Relaxed structures from a DFT study of an ordered monolayer of the phosphonic acid C18H39O3P (R-PO(OH)2 → RPO3H* + ½ H2, R = octadecyl) on bare Mo(110)

They can include metastable forms, forms that only their symmetry keeps from distorting, and reference structures, such as a clean host or a free molecule. Many lattices were held, and may come from another functional. Learned potentials proposed many of the starting structures, and made any amorphous part.

A slab (18 C, 38 H, 16 Mo, 3 O and 1 P atoms), relaxed in rev-vdW-DF2 with the first 8 atoms held:
76
Lattice="3.6304 5.1342 0 -3.6304 2.5671 0 0 0 54" pbc="T T F"
Mo -1.815 1.284 1
Mo 0.908 1.284 1
Mo 0 3.851 1
Mo 2.723 3.851 1
Mo 0 0 3.223
Mo -0.908 2.567 3.223
Mo 1.815 2.567 3.223
Mo 0.908 5.134 3.223
Mo -0.899 6.418 5.434
Mo 0.91 1.29 5.469
Mo 0.003 3.848 5.469
Mo 1.808 6.416 5.46
Mo 0.875 5.118 7.534
Mo -0.973 2.521 7.599
Mo -3.612 2.581 7.637
Mo -1.75 5.122 7.692
O -0.57 1.377 9.453
O -1.799 4.753 9.915
P 0.432 1.92 10.515
H -0.685 3.867 10.596
O -0.127 3.233 11.178
H -2.653 2.369 11.316
H 2.086 5.173 11.638
C -3.105 3.248 11.811
C 2.811 5.422 12.435
H -2.387 3.588 12.577
H -0.289 5.923 12.766
H -1.235 1.143 12.999
H 0.904 3.611 13.357
C 2.979 4.215 13.363
C 1.699 3.817 14.097
H 0.144 6.998 14.104
H -1.333 4.327 14.41
H 1.338 4.672 14.701
H -0.163 1.914 14.937
C -1.742 5.168 15.004
C 0.605 2.151 15.701
H -0.97 5.393 15.767
H -2.418 2.666 16.029
H 0.193 2.994 16.288
C -2.83 3.509 16.616
H 2.38 5.387 16.557
C -0.481 0.494 17.318
H -2.061 3.749 17.377
H 0.132 6.145 17.649
H -0.892 1.337 17.904
H 1.298 3.728 18.168
C -0.284 6.988 18.235
C 2.064 3.97 18.931
H 0.482 7.23 18.998
H -0.959 4.486 19.265
H 1.649 4.813 19.516
H 0.206 2.081 19.789
C -1.372 5.331 19.849
C 0.976 2.316 20.55
H -0.604 5.572 20.612
H -2.058 2.828 20.876
H 0.568 3.16 21.139
H 2.745 5.563 21.419
C -2.461 3.675 21.465
C -0.11 0.669 22.175
H -1.686 3.91 22.221
H 0.477 6.315 22.511
H -0.514 1.518 22.758
H 1.645 3.967 23.068
C 0.083 7.167 23.098
H -2.766 2.269 23.848
C 2.435 4.172 23.818
H -0.63 4.672 24.092
H 2.06 5.014 24.43
H 0.531 2.291 24.68
C -1.015 5.507 24.705
C 1.33 2.506 25.41
H -0.231 5.713 25.458
H -2.144 4.164 26.013
H 0.958 3.295 26.084

A slab (18 C, 38 H, 16 Mo, 3 O and 1 P atoms), relaxed in rev-vdW-DF2 with the first 8 atoms held:
76
Lattice="-5.4456 0 0 -0.9076 -5.1342 0 0 0 54" pbc="T T F"
Mo -5.446 -3.851 1
Mo -2.723 -3.851 1
Mo -3.63 -1.284 1
Mo -0.908 -1.284 1
Mo -4.538 -2.567 3.223
Mo -1.815 -2.567 3.223
Mo -2.723 0 3.223
Mo 0 0 3.223
Mo -2.711 -3.848 5.439
Mo -5.414 -3.866 5.469
Mo -3.643 -1.271 5.473
Mo -0.924 -1.275 5.456
Mo -1.833 -2.616 7.535
Mo -4.476 -2.585 7.627
Mo -0.109 -0.03 7.605
Mo -3.609 -5.119 7.738
O -5.152 -1.369 9.412
O -2.935 -0.122 9.852
H -0.96 -4.09 10.445
P -4.223 -0.683 10.461
O -5.987 -4.653 11.154
H -3.413 -2.716 11.213
C -3.823 -1.844 11.763
H -4.757 -2.187 12.239
H -2.02 -0.737 12.264
H -1.631 -3.132 12.813
C -2.8 -1.321 12.785
C -2.14 -2.474 13.543
H -3.297 -0.629 13.49
H -2.915 -3.102 14.021
H -0.442 -1.272 14.158
H -5.214 -3.676 14.328
C -1.13 -2.022 14.598
C -5.765 -3.191 15.159
H -1.656 -1.502 15.423
H -1.011 -3.964 15.547
H -3.367 -4.394 15.903
H -4.114 -1.993 15.891
C -4.782 -2.797 16.261
C -3.938 -3.973 16.754
H -4.609 -4.785 17.097
H -5.339 -2.36 17.112
H -2.315 -2.779 17.548
H -0.617 -0.033 17.478
C -2.971 -3.609 17.88
C -2.11 -4.786 18.338
H -3.544 -3.215 18.742
H -1.86 -0.487 18.65
H -4.226 -0.835 19.057
H -5.956 -3.592 19.179
C -1.158 -4.438 19.483
C -4.821 -0.479 19.921
H -5.469 -1.329 20.214
H -1.744 -4.075 20.349
H -2.401 -1.657 20.64
H -4.145 -4.419 20.79
C -3.88 -0.14 21.078
C -2.999 -1.313 21.506
H -3.643 -2.17 21.787
H -5.384 -4.928 21.944
H -0.596 -2.511 22.222
H -1.414 -0.131 22.386
C -2.061 -0.984 22.668
C -1.188 -2.165 23.092
H -1.837 -3.017 23.375
H -2.657 -0.638 23.535
H -4.229 -3.369 23.783
H -5.036 -0.998 23.97
C -5.688 -1.848 24.25
C -4.819 -3.038 24.658
H -5.473 -3.89 24.923
H -0.83 -1.505 25.124
H -3.22 -1.879 25.587
C -3.88 -2.73 25.824
H -3.238 -3.592 26.069
H -4.448 -2.466 26.731
